Relaxed structures: P6/mmm YSi2(11-20) on Fm-3m Cu(110)

2 cells of YSi2(11-20) on 6 of Cu(110), with [1-100] along [001]; the film is strained by +1.4% and −4.8% in the plane and +1.0% along its normal. The learned potential PET-MAD placed the film on the substrate, for up to three pairs of terminations. DFT then relaxed up to 6 Å on each side of the interface, with the rest of the substrate held and the rest of the film rigid, and the same atoms of each slab alone.

The interface (60 Cu, 24 Si and 12 Y atoms), relaxed in r2SCAN+rVV10:
96
Lattice="0 7.1388 0 -7.5718 0 0 0 0 38.4" pbc="T T F"
Cu -6.306 1.783 7.562
Cu -3.782 1.783 7.562
Cu -1.258 1.783 7.562
Cu -6.306 5.352 7.562
Cu -3.782 5.352 7.562
Cu -1.258 5.352 7.562
Cu -7.568 3.568 8.697
Cu -5.044 3.568 8.697
Cu -2.52 3.568 8.697
Cu -7.568 7.137 8.697
Cu -5.044 7.137 8.697
Cu -2.52 7.137 8.697
Cu -6.305 1.785 9.994
Cu -3.781 1.785 9.994
Cu -1.257 1.785 9.994
Cu -6.305 5.354 9.994
Cu -3.781 5.354 9.994
Cu -1.257 5.354 9.994
Cu -7.57 0 11.229
Cu -5.046 0 11.229
Cu -2.523 0 11.229
Cu -7.57 3.569 11.229
Cu -5.046 3.569 11.229
Cu -2.523 3.569 11.229
Cu -6.31 1.785 12.468
Cu -3.786 1.785 12.468
Cu -1.262 1.785 12.468
Cu -6.31 5.354 12.468
Cu -3.786 5.354 12.468
Cu -1.262 5.354 12.468
Cu -5.048 3.572 13.736
Cu -0.007 3.572 13.737
Cu -5.048 7.136 13.736
Cu -0.007 7.136 13.737
Cu -2.527 3.579 13.772
Cu -2.527 7.129 13.772
Cu -6.315 1.785 14.972
Cu -3.786 1.785 14.979
Cu -1.273 1.785 14.979
Cu -6.316 5.354 14.963
Cu -3.784 5.354 15.019
Cu -1.276 5.354 15.02
Cu -5.051 3.594 16.23
Cu -0.014 3.592 16.231
Cu -5.051 7.115 16.23
Cu -0.014 7.116 16.231
Cu -2.532 3.575 16.329
Cu -2.533 7.133 16.331
Cu -6.32 1.785 17.481
Cu -3.834 1.785 17.465
Cu -1.237 1.785 17.465
Cu -6.322 5.354 17.504
Cu -3.738 5.354 17.62
Cu -1.33 5.354 17.622
Cu -5.06 3.612 18.672
Cu -0.013 3.608 18.673
Cu -5.059 7.096 18.672
Cu -0.013 7.1 18.673
Cu -2.537 0.287 18.941
Cu -2.537 3.287 18.937
Si -4.357 0.606 20.7
Si -0.73 0.606 20.699
Si -4.356 2.965 20.7
Si -0.731 2.966 20.699
Y -6.33 5.355 20.826
Y -2.545 5.355 20.875
Si -4.447 4.145 22.745
Si -0.642 4.145 22.745
Si -4.447 6.564 22.745
Si -0.643 6.563 22.744
Y -6.331 1.785 22.83
Y -2.544 1.785 22.847
Si -4.44 0.588 24.793
Si -0.65 0.588 24.793
Si -4.44 2.98 24.792
Si -0.65 2.98 24.792
Y -6.331 5.354 24.781
Y -2.545 5.353 24.791
Y -6.331 1.785 26.805
Y -2.545 1.785 26.805
Si -4.436 4.176 26.799
Si -0.65 4.176 26.799
Si -4.439 6.532 26.801
Si -0.653 6.532 26.801
Si -4.438 0.562 28.836
Si -0.652 0.562 28.836
Si -4.44 3.01 28.832
Si -0.654 3.01 28.832
Y -6.332 5.356 28.825
Y -2.546 5.356 28.825
Y -6.333 1.793 30.697
Y -2.547 1.793 30.697
Si -4.441 4.131 30.919
Si -0.655 4.131 30.919
Si -4.438 6.586 30.923
Si -0.652 6.586 30.923

The strained slab of P6/mmm YSi2(11-20) alone (24 Si and 12 Y atoms), relaxed in r2SCAN+rVV10:
36
Lattice="0 7.1388 0 -7.5718 0 0 0 0 24" pbc="T T F"
Si -4.44 0.569 6.902
Si -0.654 0.57 6.902
Si -4.44 2.998 6.901
Si -0.655 2.999 6.901
Y -6.333 5.353 7.092
Y -2.547 5.353 7.092
Y -6.333 1.783 9.001
Y -2.547 1.783 9.001
Si -4.44 4.148 8.979
Si -0.654 4.148 8.978
Si -4.44 6.557 8.977
Si -0.654 6.557 8.978
Si -4.439 0.598 11.013
Si -0.654 0.598 11.013
Si -4.441 2.963 11.011
Si -0.654 2.963 11.011
Y -6.333 5.35 11.007
Y -2.547 5.35 11.007
Y -6.333 1.78 13.011
Y -2.547 1.78 13.011
Si -4.438 4.172 13.004
Si -0.652 4.172 13.004
Si -4.441 6.527 13.006
Si -0.655 6.527 13.006
Si -4.44 0.558 15.042
Si -0.654 0.558 15.042
Si -4.441 3.005 15.038
Si -0.655 3.005 15.038
Y -6.334 5.351 15.03
Y -2.548 5.351 15.03
Y -6.335 1.789 16.902
Y -2.549 1.789 16.902
Si -4.443 4.126 17.125
Si -0.657 4.126 17.125
Si -4.439 6.581 17.129
Si -0.653 6.581 17.129
